Relaxed structures from a DFT study of these cases:
- an O vacancy with added N near the interface of amorphous HfO2 on amorphous In3GaZn2O8
- an O vacancy near the interface of amorphous HfO2 on amorphous In3GaZn2O8

They can include metastable forms and reference structures, such as a clean host or a free molecule. Learned potentials proposed many of the starting structures, and made any amorphous part.

A periodic cell (Ga10Hf40In30NO159Zn20, charge +4, net moment 1 μB), relaxed in r2SCAN:
260
Lattice="11 0 0 0 11 0 0 0 26.6804" pbc="T T T"
In 1.748 9.265 0.25
O 4.39 5.753 0.342
O 5.068 0.044 0.523
Ga 0.881 4.097 0.744
O 3.496 8.283 0.754
In 9.67 1.852 0.936
O 10.569 5.422 0.945
Zn 5.056 1.911 1.05
O 0.456 7.81 1.174
O 7.025 5.34 1.441
Zn 6.95 7.429 1.388
O 7.44 9.654 1.471
O 8.896 7.363 1.608
In 9.632 9.415 1.796
In 1.93 0.981 1.933
O 0.62 2.637 1.931
O 0.723 10.251 1.908
O 1.986 5.061 2.009
In 4.884 9.54 1.955
Zn 7.227 0.466 2.135
In 3.685 6.532 2.104
In 8.915 5.295 2.327
O 3.587 2.208 2.415
Zn 5.902 4.137 2.39
Ga 0.778 6.463 2.43
O 9.252 0.435 2.475
O 6.422 2.302 2.477
O 9.174 3.237 2.756
O 5.424 7.641 2.76
O 3.157 10.459 2.968
Zn 3.032 3.827 3.309
O 2.172 7.315 3.397
O 4.628 5.047 3.503
O 5.823 10.759 3.515
In 1.56 9.255 3.646
O 10.561 5.915 3.702
Zn 4.292 0.923 3.805
Zn 7.776 2.418 3.878
O 10.3 9.117 3.928
In 0.006 3.464 3.962
O 0.7 1.373 4.296
O 7.962 5.673 4.252
In 9.996 0.173 4.492
In 5.92 6.57 4.536
In 9.317 7.401 4.706
O 8.058 0.724 4.933
O 1.884 3.989 4.86
O 7.345 8.116 4.967
In 6.674 9.987 5.265
O 3.599 1.582 5.466
O 7.051 3.121 5.582
O 9.807 3.703 5.652
O 1.811 9.332 5.726
Ga 8.094 4.67 5.849
O 4.049 7.004 5.98
In 1.576 1.311 6.192
In 2.62 5.361 6.202
O 6.296 5.465 6.302
O 4.75 9.871 6.323
O 10.694 0.093 6.549
Zn 5.361 3.611 6.494
Ga 3.345 8.655 6.476
O 9.884 7.895 6.687
Ga 4.323 0.602 6.853
In 7.653 1.508 6.878
Zn 0.281 9.204 6.954
O 7.394 10.481 7.193
O 5.603 1.781 7.464
O 3.986 4.458 7.509
O 8.786 5.311 7.482
O 1.051 5.634 7.531
Zn 5.402 6.622 7.549
In 10.585 4.072 7.617
O 2.764 0.439 7.816
O 0.846 2.355 7.924
Ga 8.775 7.096 7.881
O 9.071 2.398 8.078
O 2.82 8.244 8.222
O 7.059 7.677 8.277
In 10.345 0.661 8.545
Zn 1.775 6.741 8.922
O 0.487 9.755 8.902
In 6.913 9.716 9.017
Zn 2.11 2.065 9.362
In 2.707 9.967 9.389
Zn 5.42 1.356 9.452
O 4.922 6.639 9.454
In 4.443 4.501 9.599
O 4.91 10.452 9.637
In 8.091 3.32 9.723
O 8.932 10.065 9.721
O 7.273 1.302 9.76
O 3.989 2.506 9.838
O 10.081 4.349 9.801
O 9.255 7.251 9.752
O 6.609 4.691 9.944
Ga 10.367 8.898 10.149
O 2.695 5.62 10.286
In 6.839 6.82 10.313
O 10.384 1.197 10.536
Ga 10.405 5.984 10.619
O 0.666 7.41 10.554
O 2.265 0.502 10.693
O 6.491 8.83 10.965
O 1.656 2.943 11.197
In 3.866 7.132 11.21
In 8.483 0.54 11.281
O 3.24 9.057 11.413
Ga 5.091 10.004 11.544
In 10.639 3.006 11.66
O 8.542 2.757 11.756
Zn 0.739 0.339 11.854
In 3.578 1.863 11.896
N 8.367 6.068 11.905
O 10.774 9.556 11.954
O 4.116 3.989 12.082
In 2.122 4.731 12.13
O 5.41 0.804 12.213
O 10.934 5.133 12.197
O 5.532 6.613 12.417
In 1.331 8.237 12.645
O 8.14 6.005 13.028
O 2.651 6.58 13.081
O 8.035 10.699 13.074
O 10.813 1.433 13.225
Ga 5.081 5 13.24
Zn 8.1 3.427 13.426
O 2.581 0.924 13.517
O 5.113 9.683 13.469
O 10.68 7.371 13.678
In 9.466 9.149 13.779
O 6.433 3.99 13.882
Zn 5.979 7.962 13.884
O 1.313 3.912 13.957
Hf 6.245 0.323 14.227
O 7.856 7.943 14.259
Zn 3.34 10.262 14.313
Hf 10.983 5.525 14.395
O 9.46 4.154 14.472
O 2.212 8.683 14.544
Hf 1.291 2.091 14.646
Zn 9.744 0.743 14.884
O 4.309 5.227 14.92
O 5.206 1.885 15.14
O 10.799 10.082 15.158
Hf 3.138 6.967 15.282
O 7.921 0.437 15.462
O 4.923 7.87 15.574
Zn 8.251 6.74 15.701
O 10.659 2.154 15.841
O 1.472 5.884 15.779
Hf 5.762 3.886 15.869
O 5.5 10.555 15.967
O 2.737 10.818 16.136
O 2.529 2.444 16.184
O 9.957 5.885 16.168
O 7.518 2.838 16.384
O 6.854 5.484 16.396
Hf 9.374 3.739 16.533
Hf 1.183 9.568 16.658
Hf 4.205 1.098 16.808
O 2.362 7.865 17.147
O 7.604 7.919 17.121
Hf 5.76 8.868 17.169
Hf 7.781 0.984 17.394
O 4.56 3.451 17.404
O 10.68 8.189 17.448
O 0.199 4.126 17.584
Hf 0.638 6.372 17.674
O 9.43 10.708 17.711
Hf 2.099 3.327 17.917
O 5.893 1.254 18.202
O 9.284 2.148 18.212
O 8.67 4.692 18.182
Hf 7.077 5.996 18.385
O 5.23 7.359 18.393
Hf 8.975 8.821 18.418
O 4.42 9.912 18.43
O 7.146 10.04 18.448
O 1.192 10.611 18.406
O 3.343 1.794 18.622
O 2.206 5.208 18.701
O 0.926 2.14 19.114
Hf 10.5 0.575 19.229
Hf 5.223 2.954 19.443
O 6.013 4.756 19.366
Hf 3.614 8.168 19.428
Hf 10.102 3.711 19.485
O 10.698 5.867 19.513
O 8.317 7.181 19.534
O 1.519 7.724 19.722
O 9.987 9.487 20.04
Hf 5.878 10.693 20.01
Hf 2.486 0.67 20.097
O 6.852 2.348 20.425
O 4.511 1.043 20.692
O 9.835 1.971 20.699
O 8.723 4.509 20.732
Hf 1.562 5.795 20.661
O 3.645 6.569 20.67
O 2.703 9.724 20.742
O 5.046 9.028 20.852
O 0.626 0.187 20.995
O 0.525 3.998 21.044
O 4.311 3.675 21.136
Hf 9.309 6.357 21.179
Hf 0.701 9.072 21.205
O 7.313 10.61 21.339
O 2.306 1.917 21.713
Hf 7.485 3.426 21.935
O 0.136 6.989 21.873
Hf 0.324 2.139 22.096
O 8.04 7.63 22.1
Hf 4.442 5.489 22.229
O 6.458 5.176 22.386
O 2.289 5.638 22.551
Hf 3.909 9.132 22.609
Hf 4.158 2.145 22.656
Hf 8.225 9.543 22.663
O 1.976 8.568 22.832
O 10.24 9.403 22.809
O 4.226 0.028 23.104
O 8.924 5.421 23.094
O 6.207 2.334 23.22
O 8.898 2.634 23.255
O 4.828 7.377 23.265
O 4.066 4.048 23.625
O 0.622 0.68 23.721
O 0.455 3.256 23.811
Hf 7.303 6.591 23.81
Hf 1.383 6.862 23.844
O 7.31 8.656 24.27
O 8.634 10.94 24.258
Hf 9.752 4.218 24.537
O 3.234 1.831 24.553
Hf 7.535 1.726 24.681
Hf 10.529 10.257 24.695
O 6.156 0.198 24.931
O 10.97 5.908 24.931
O 3.753 9.2 24.86
O 5.787 5.807 24.995
O 2.838 6.304 25.07
Hf 4.152 0.122 25.257
Hf 1.2 1.911 25.262
O 0.607 8.502 25.256
O 8.085 3.517 25.5
O 8.44 6.282 25.521
Hf 3.897 4.329 25.596
Hf 4.519 7.389 25.591
Hf 7.321 9.894 26.059
O 10.872 0.588 26.2
O 10.643 3.154 26.206
O 9.327 9.163 26.232
O 5.348 3.17 26.333
O 2.219 3.504 26.298
Zn 6.814 4.719 26.304
Hf 10.079 7.124 26.369
O 2.409 0.317 26.51
O 6.056 8.319 26.553
O 7.946 0.972 26.664

A periodic cell (Ga10Hf40In30NO159Zn20, charge +2, net moment 1 μB), relaxed in r2SCAN:
260
Lattice="11 0 0 0 11 0 0 0 26.6804" pbc="T T T"
In 1.746 9.257 0.243
O 4.378 5.741 0.329
O 5.057 0.037 0.525
Ga 0.879 4.087 0.741
O 3.493 8.273 0.746
In 9.662 1.845 0.941
O 10.56 5.41 0.926
Zn 5.064 1.904 1.061
O 0.449 7.8 1.16
O 7.02 5.327 1.433
Zn 6.944 7.419 1.392
O 7.435 9.65 1.467
O 8.891 7.356 1.607
In 9.634 9.416 1.787
In 1.927 0.977 1.945
O 0.616 2.63 1.927
O 0.73 10.242 1.897
O 1.98 5.052 2.005
In 4.881 9.532 1.959
In 3.684 6.518 2.095
Zn 7.229 0.449 2.174
In 8.911 5.282 2.32
O 3.588 2.203 2.422
Zn 5.919 4.132 2.421
Ga 0.778 6.46 2.422
O 9.25 0.431 2.481
O 6.434 2.296 2.484
O 9.174 3.227 2.757
O 5.414 7.629 2.753
O 3.155 10.45 2.966
Zn 3.038 3.82 3.334
O 2.171 7.318 3.372
O 4.627 5.044 3.498
O 5.821 10.748 3.524
O 10.552 5.912 3.679
In 1.557 9.253 3.66
Zn 4.284 0.906 3.822
Zn 7.783 2.415 3.905
O 10.297 9.124 3.892
In 0.014 3.465 3.975
O 7.941 5.668 4.234
O 0.706 1.367 4.291
In 9.995 0.169 4.512
In 5.886 6.58 4.567
In 9.293 7.407 4.659
O 1.889 4.014 4.87
O 7.321 8.126 4.926
O 8.056 0.719 4.955
In 6.664 9.989 5.302
O 3.585 1.575 5.464
O 7.067 3.123 5.6
O 9.829 3.712 5.655
O 1.81 9.295 5.729
Ga 8.11 4.675 5.843
O 4.067 7.004 5.996
In 1.566 1.34 6.21
In 2.628 5.371 6.253
O 6.299 5.472 6.315
O 4.729 9.877 6.312
Zn 5.384 3.626 6.543
Ga 3.343 8.64 6.515
O 10.701 0.111 6.551
O 9.862 7.966 6.579
Ga 4.311 0.604 6.869
In 7.646 1.503 6.926
Zn 0.285 9.21 6.972
O 7.377 10.473 7.221
O 8.812 5.365 7.424
O 5.592 1.786 7.454
O 3.98 4.445 7.527
O 1.054 5.68 7.546
Zn 5.497 6.623 7.633
In 10.584 4.125 7.661
O 2.745 0.437 7.804
Ga 8.804 7.155 7.826
O 0.856 2.394 7.931
O 9.089 2.425 8.066
O 7.098 7.68 8.33
O 2.802 8.238 8.251
In 10.34 0.682 8.559
O 0.516 9.804 8.893
Zn 1.695 6.758 9.011
In 6.931 9.7 9.073
Zn 2.093 2.092 9.392
In 2.724 9.984 9.402
Zn 5.429 1.387 9.472
O 4.984 6.673 9.521
O 9.556 7.373 9.482
In 4.443 4.514 9.623
O 4.904 10.485 9.608
O 7.287 1.329 9.722
In 8.112 3.369 9.722
O 8.954 10.124 9.737
O 3.977 2.511 9.843
O 10.078 4.417 9.816
O 6.558 4.641 9.829
Ga 10.41 8.934 10.142
O 2.722 5.643 10.297
O 10.394 1.248 10.536
In 6.885 6.784 10.48
O 2.262 0.518 10.7
O 0.717 7.442 10.684
Ga 10.257 6.088 10.755
O 6.458 8.889 11.009
O 1.665 2.957 11.222
In 3.88 7.168 11.223
In 8.479 0.615 11.284
O 3.267 9.098 11.434
Ga 5.078 10.045 11.548
O 8.536 2.819 11.742
In 10.632 3.058 11.651
N 8.581 6.374 11.703
Zn 0.732 0.364 11.854
In 3.572 1.889 11.911
O 10.771 9.598 11.966
O 4.114 4.011 12.095
In 2.129 4.764 12.143
O 5.406 0.833 12.206
O 0.012 5.126 12.221
O 5.526 6.615 12.459
In 1.324 8.248 12.667
O 8.408 5.892 12.901
O 2.698 6.614 13.104
O 8.046 10.764 13.07
O 10.823 1.466 13.216
Zn 8.087 3.925 13.211
Ga 5.076 5.007 13.276
O 2.582 0.938 13.537
O 5.111 9.726 13.5
O 10.708 7.412 13.741
In 9.448 9.141 13.747
Zn 5.997 7.983 13.849
O 6.37 3.896 13.878
O 1.341 3.937 14.001
Hf 6.274 0.33 14.225
Hf 10.901 5.513 14.348
Zn 3.338 10.27 14.306
O 7.795 8.158 14.42
O 9.495 4.026 14.484
Hf 1.276 2.113 14.638
O 2.199 8.698 14.581
Zn 9.739 0.76 14.819
O 4.288 5.212 14.957
O 10.806 10.094 15.149
O 5.187 1.852 15.159
Hf 3.125 6.945 15.275
O 7.947 0.441 15.464
Zn 8.212 6.738 15.604
O 4.905 7.869 15.559
O 1.417 5.906 15.749
O 10.676 2.1 15.881
Hf 5.768 3.841 15.855
O 5.575 10.564 16.018
O 2.526 2.397 16.195
O 9.893 5.85 16.157
O 2.775 10.771 16.162
O 6.868 5.448 16.362
O 7.489 2.808 16.451
Hf 9.367 3.681 16.503
Hf 1.18 9.55 16.61
Hf 4.216 1.06 16.82
Hf 5.771 8.824 17.139
O 2.356 7.834 17.172
O 7.594 7.843 17.16
Hf 7.772 0.934 17.387
O 4.559 3.418 17.408
O 10.674 8.164 17.432
O 0.187 4.101 17.575
Hf 0.605 6.339 17.621
O 9.426 10.664 17.714
Hf 2.096 3.297 17.905
O 5.894 1.22 18.247
O 9.281 2.097 18.223
O 8.668 4.644 18.19
Hf 7.104 5.954 18.348
O 5.201 7.333 18.374
Hf 8.97 8.781 18.408
O 4.421 9.887 18.426
O 1.188 10.591 18.399
O 7.15 9.996 18.456
O 3.341 1.78 18.636
O 2.187 5.189 18.685
O 0.92 2.121 19.117
Hf 10.498 0.544 19.21
Hf 5.226 2.944 19.431
O 6.001 4.75 19.351
Hf 3.593 8.143 19.377
Hf 10.094 3.678 19.467
O 10.689 5.842 19.512
O 8.314 7.143 19.541
O 1.5 7.712 19.74
O 9.976 9.451 20.045
Hf 5.865 10.66 19.989
Hf 2.479 0.647 20.087
O 6.845 2.361 20.451
Hf 1.549 5.777 20.633
O 3.63 6.551 20.648
O 4.508 1.016 20.7
O 9.832 1.943 20.701
O 8.732 4.479 20.741
O 2.7 9.704 20.736
O 5.038 8.998 20.842
O 0.621 0.165 20.991
O 0.52 3.975 21.043
O 4.296 3.658 21.127
Hf 9.306 6.331 21.164
Hf 0.695 9.053 21.194
O 7.296 10.591 21.338
O 2.303 1.892 21.711
Hf 7.482 3.428 21.948
O 0.123 6.968 21.881
Hf 0.322 2.123 22.08
O 8.044 7.612 22.104
Hf 4.425 5.474 22.2
O 6.441 5.174 22.378
O 2.281 5.623 22.535
Hf 4.156 2.126 22.64
Hf 3.904 9.117 22.583
Hf 8.218 9.527 22.652
O 1.97 8.554 22.829
O 10.233 9.39 22.811
O 4.222 0.009 23.104
O 8.898 5.389 23.098
O 6.199 2.328 23.234
O 8.892 2.613 23.266
O 4.813 7.363 23.26
O 4.058 4.037 23.612
O 0.62 0.663 23.721
O 0.447 3.238 23.807
Hf 7.291 6.58 23.802
Hf 1.373 6.846 23.821
O 7.295 8.649 24.263
O 8.624 10.925 24.255
O 3.229 1.819 24.545
Hf 9.748 4.199 24.533
Hf 7.53 1.715 24.684
Hf 10.521 10.245 24.689
O 6.149 0.187 24.935
O 10.958 5.897 24.917
O 3.742 9.19 24.862
O 5.778 5.793 24.991
O 2.829 6.292 25.057
Hf 4.145 0.111 25.253
Hf 1.194 1.895 25.259
O 0.598 8.491 25.251
O 8.08 3.509 25.505
O 8.428 6.288 25.516
Hf 3.892 4.316 25.58
Hf 4.508 7.379 25.581
Hf 7.314 9.884 26.056
O 10.862 0.576 26.198
O 10.639 3.139 26.204
O 9.319 9.154 26.229
O 5.338 3.153 26.327
O 2.212 3.498 26.287
Zn 6.799 4.704 26.302
Hf 10.073 7.114 26.36
O 2.403 0.315 26.506
O 6.052 8.304 26.549
O 7.944 0.962 26.66

A periodic cell (Ga10Hf40In30NO159Zn20, charge +3, net moment 2 μB), relaxed in r2SCAN:
260
Lattice="11 0 0 0 11 0 0 0 26.6804" pbc="T T T"
O 4.354 5.733 0.339
In 1.732 9.25 0.266
O 5.083 0.002 0.506
Ga 0.847 4.086 0.747
O 3.478 8.254 0.737
In 9.631 1.838 0.935
O 10.528 5.402 0.925
Zn 5.076 1.871 1.059
O 0.403 7.796 1.141
O 7.005 5.294 1.429
Zn 6.909 7.38 1.419
O 7.431 9.647 1.48
O 8.856 7.333 1.577
In 9.627 9.38 1.79
O 0.59 2.615 1.91
O 0.717 10.219 1.913
In 1.898 0.962 1.976
O 1.947 5.044 2.007
In 4.879 9.501 1.951
In 3.666 6.503 2.121
Zn 7.235 0.422 2.24
In 8.886 5.271 2.336
O 3.582 2.173 2.399
Zn 5.908 4.114 2.439
Ga 0.736 6.456 2.411
O 9.255 0.406 2.453
O 6.417 2.269 2.498
O 9.157 3.209 2.752
O 5.402 7.606 2.772
O 3.158 10.426 2.933
Zn 3.027 3.793 3.295
O 2.123 7.323 3.323
O 4.605 5.015 3.495
O 5.813 10.706 3.528
O 10.518 5.911 3.683
In 1.569 9.249 3.678
Zn 4.289 0.884 3.788
Zn 7.759 2.443 3.915
O 10.283 9.086 3.902
In 0.009 3.411 3.951
O 0.74 1.303 4.239
O 7.9 5.633 4.243
In 9.999 0.146 4.463
In 5.803 6.565 4.648
In 9.272 7.38 4.697
O 1.873 3.905 4.831
O 8.047 0.693 4.884
O 7.307 8.063 4.964
In 6.676 9.937 5.28
O 3.597 1.438 5.463
O 7.064 3.106 5.639
O 9.799 3.656 5.626
O 3.889 6.928 5.699
O 1.902 9.351 5.737
Ga 8.106 4.662 5.843
In 1.616 1.239 6.176
In 2.653 5.277 6.179
O 4.794 9.759 6.348
O 6.32 5.467 6.373
O 10.715 0.094 6.484
Ga 3.4 8.512 6.486
O 9.906 7.982 6.604
In 7.695 1.437 6.846
Zn 5.47 3.585 6.772
Ga 4.352 0.492 6.856
Zn 0.351 9.22 6.908
O 7.532 10.379 7.16
O 8.864 5.36 7.433
O 1.036 5.563 7.441
O 5.66 1.637 7.45
O 3.856 4.252 7.511
In 10.605 4.005 7.591
O 2.845 0.404 7.885
O 0.886 2.296 7.905
O 9.1 2.341 8.04
Ga 9.112 7.097 7.965
Zn 6.267 6.081 8.138
O 2.871 8.138 8.237
In 10.396 0.641 8.502
O 7.483 7.547 8.807
O 0.679 9.871 8.785
Zn 1.606 6.733 8.858
O 6.383 4.236 9.051
In 7.144 9.747 9.062
Zn 2.175 1.931 9.33
O 10.428 7.197 9.326
Zn 5.493 1.325 9.439
In 2.878 9.876 9.442
In 4.266 4.442 9.584
O 5.138 10.37 9.612
O 7.369 1.111 9.743
In 8.043 3.233 9.668
O 5.014 6.513 9.708
O 9.16 9.968 9.702
O 9.995 4.273 9.784
O 4.027 2.407 9.899
Ga 10.764 8.96 10.108
O 2.526 5.554 10.251
O 10.444 1.206 10.485
Ga 10.235 5.88 10.647
O 2.312 0.418 10.715
O 1.354 7.974 10.802
In 6.591 7.12 10.862
O 1.677 2.894 11.203
In 3.47 7.184 11.174
In 8.622 0.529 11.305
O 6.865 9.119 11.288
O 3.669 9.174 11.456
In 10.637 2.997 11.627
N 8.779 6.731 11.552
Ga 5.264 10.114 11.608
O 8.502 2.771 11.708
Zn 0.778 0.336 11.829
O 7.88 5.708 11.82
In 3.57 1.847 11.928
O 10.611 9.569 11.962
O 4.11 4.038 12.088
O 5.482 0.906 12.244
In 2.092 4.662 12.219
O 10.979 5.145 12.165
O 5.209 6.787 12.526
In 1.12 8.306 12.885
In 8.822 8.67 12.882
O 10.762 1.403 13.111
Zn 8.032 4.012 13.061
O 8.145 10.736 13.131
O 2.429 6.554 13.217
Ga 4.99 5.097 13.281
O 2.567 0.914 13.533
O 5.192 9.849 13.642
O 10.463 7.395 13.765
O 6.384 4.128 13.902
O 1.161 3.816 13.999
Zn 5.754 8.016 14.03
O 7.6 7.747 14.186
Hf 6.297 0.468 14.264
Zn 3.354 10.3 14.32
O 9.279 4.42 14.427
Hf 10.952 5.536 14.38
Zn 9.684 0.54 14.631
O 2.16 8.739 14.64
Hf 1.124 1.89 14.71
O 4.245 5.302 14.982
O 5.173 1.972 15.148
O 0.403 10.826 15.319
O 7.972 0.6 15.441
Hf 3.065 6.983 15.354
Zn 8.24 6.757 15.647
O 10.389 2.261 15.683
O 4.789 7.998 15.706
O 1.403 5.909 15.823
Hf 5.738 3.962 15.879
O 5.738 10.742 16.13
O 2.401 2.31 16.221
O 9.911 5.905 16.276
O 3.042 10.685 16.255
Hf 9.324 3.753 16.423
O 6.791 5.576 16.444
O 7.439 2.938 16.497
Hf 1.301 9.712 16.702
Hf 4.245 1.181 16.847
O 7.572 8.023 17.075
Hf 5.737 9.002 17.203
O 2.401 7.831 17.253
Hf 7.752 0.999 17.381
O 4.466 3.486 17.378
O 10.723 8.293 17.382
O 0.144 4.104 17.568
Hf 0.619 6.435 17.679
O 9.434 10.754 17.688
Hf 2.069 3.337 17.894
O 8.653 4.754 18.191
O 5.877 1.313 18.268
O 9.218 2.185 18.251
Hf 6.916 6.186 18.373
Hf 8.993 8.863 18.357
O 5.251 7.426 18.458
O 4.433 9.944 18.523
O 7.17 10.095 18.526
O 1.249 10.689 18.469
O 3.329 1.852 18.672
O 2.151 5.214 18.713
O 0.892 2.176 19.126
Hf 10.477 0.591 19.249
O 6.06 4.748 19.28
Hf 3.553 8.199 19.434
Hf 5.195 2.978 19.46
Hf 10.15 3.69 19.48
O 10.651 5.864 19.489
O 8.321 7.21 19.482
O 1.46 7.737 19.739
O 9.982 9.523 20.004
Hf 2.476 0.688 20.12
Hf 5.878 10.725 20.073
O 6.802 2.388 20.485
O 4.489 1.065 20.73
O 9.828 1.965 20.71
O 8.699 4.48 20.674
Hf 1.526 5.803 20.662
O 3.612 6.593 20.661
O 2.683 9.723 20.752
O 5.043 9.055 20.905
O 0.612 0.195 21.017
O 4.273 3.716 21.126
O 0.494 4.011 21.064
Hf 9.268 6.334 21.147
Hf 0.665 9.084 21.22
O 7.302 10.651 21.413
O 2.279 1.94 21.734
O 0.081 6.979 21.862
Hf 7.493 3.456 21.969
Hf 0.297 2.132 22.13
O 8.02 7.611 22.088
Hf 4.396 5.508 22.242
O 6.414 5.19 22.359
O 2.255 5.647 22.544
Hf 3.886 9.138 22.625
Hf 4.14 2.163 22.667
Hf 8.197 9.522 22.687
O 1.946 8.562 22.828
O 10.216 9.395 22.807
O 8.861 5.35 23.049
O 4.179 0.041 23.114
O 6.188 2.359 23.235
O 8.906 2.604 23.26
O 4.801 7.371 23.272
O 4.034 4.06 23.626
O 0.601 0.674 23.733
O 0.445 3.257 23.829
Hf 7.263 6.573 23.802
Hf 1.354 6.865 23.853
O 7.274 8.63 24.277
O 8.617 10.915 24.262
Hf 9.723 4.208 24.544
O 3.22 1.847 24.567
Hf 7.52 1.7 24.674
Hf 10.507 10.245 24.709
O 6.135 0.181 24.909
O 10.933 5.902 24.91
O 3.745 9.196 24.861
O 5.759 5.789 24.995
O 2.808 6.303 25.064
Hf 4.131 0.122 25.264
Hf 1.181 1.897 25.282
O 0.588 8.496 25.25
O 8.049 3.501 25.482
O 8.421 6.236 25.478
Hf 3.87 4.307 25.605
Hf 4.494 7.377 25.605
Hf 7.282 9.891 26.083
O 10.851 0.565 26.21
O 10.605 3.132 26.2
O 9.291 9.143 26.218
O 5.313 3.139 26.333
O 2.181 3.505 26.295
Zn 6.772 4.68 26.303
Hf 10.034 7.109 26.359
O 2.392 0.31 26.51
O 7.923 0.961 26.642
O 6.04 8.291 26.572
